Relaxed crystal structures

Mn4Se3S (Pm-3m), relaxed in r2SCAN+rVV10:
{"group": "Pm-3m", "cell": {"a": 5.34}, "sites": [["Mn", "1b", 0.5, 0.5, 0.5], ["Mn", "3d", 0.5, 0, 0], ["S", "1a", 0, 0, 0], ["Se", "3c", 0, 0.5, 0.5]]}

Mn4Se3S (R-3m), relaxed in r2SCAN+rVV10:
{"group": "R-3m", "cell": {"a": 3.774, "c": 36.872}, "sites": [["Mn", "6c", 0, 0, 0.1241], ["Mn", "6c", 0, 0, 0.3718], ["S", "3a", 0, 0, 0], ["Se", "6c", 0, 0, 0.2518], ["Se", "3b", 0, 0, 0.5]]}

Mn4Se3S (P-6m2), relaxed in r2SCAN+rVV10:
{"group": "P-6m2", "cell": {"a": 3.738, "c": 12.396}, "sites": [["Mn", "2g", 0, 0, 0.1182], ["Mn", "2g", 0, 0, 0.3729], ["S", "1c", "1/3", "2/3", 0], ["Se", "2i", "2/3", "1/3", 0.2459], ["Se", "1d", "1/3", "2/3", 0.5]]}

Mn5Se4S (R-3m), relaxed in r2SCAN+rVV10:
{"group": "R-3m", "cell": {"a": 3.784, "c": 46.2}, "sites": [["S", "3a", 0, 0, 0], ["Mn", "6c", 0, 0, 0.0989], ["Se", "6c", 0, 0, 0.2006], ["Mn", "6c", 0, 0, 0.3027], ["Se", "6c", 0, 0, 0.3983], ["Mn", "3b", 0, 0, 0.5]]}

Mn4Se3S (P-43m), relaxed in r2SCAN+rVV10:
{"group": "P-43m", "cell": {"a": 5.734}, "sites": [["Mn", "4e", 0.2416, 0.2416, 0.2416], ["S", "1a", 0, 0, 0], ["Se", "3c", 0, 0.5, 0.5]]}

Mn4Se3S (Pmm2), relaxed in r2SCAN+rVV10:
{"group": "Pmm2", "cell": {"a": 3.742, "b": 6.19, "c": 6.484}, "sites": [["Mn", "2g", 0, 0.2462, 0.006], ["Mn", "2h", 0.5, 0.2435, 0.4933], ["S", "1a", 0, 0, 0.3316], ["Se", "1c", 0.5, 0, 0.8332], ["Se", "1b", 0, 0.5, 0.6645], ["Se", "1d", 0.5, 0.5, 0.1669]]}
